Relaxed crystal structures

Ru3Ge (P63/mmc), relaxed in r2SCAN:
{"group": "P6_3/mmc", "cell": {"a": 5.439, "c": 4.322}, "sites": [["Ge", "2c", "1/3", "2/3", 0.25], ["Ru", "6h", 0.8316, 0.6632, 0.25]]}

Ru3Al (P63/mmc), relaxed in r2SCAN:
{"group": "P6_3/mmc", "cell": {"a": 5.4, "c": 4.356}, "sites": [["Al", "2c", "1/3", "2/3", 0.25], ["Ru", "6h", 0.8305, 0.661, 0.25]]}

Ru3Sb (P63/mmc), relaxed in r2SCAN:
{"group": "P6_3/mmc", "cell": {"a": 5.609, "c": 4.439}, "sites": [["Sb", "2c", "1/3", "2/3", 0.25], ["Ru", "6h", 0.8358, 0.6716, 0.25]]}

Ru3Be (P63/mmc), relaxed in r2SCAN:
{"group": "P6_3/mmc", "cell": {"a": 5.258, "c": 4.193}, "sites": [["Be", "2c", "1/3", "2/3", 0.25], ["Ru", "6h", 0.8267, 0.6534, 0.25]]}
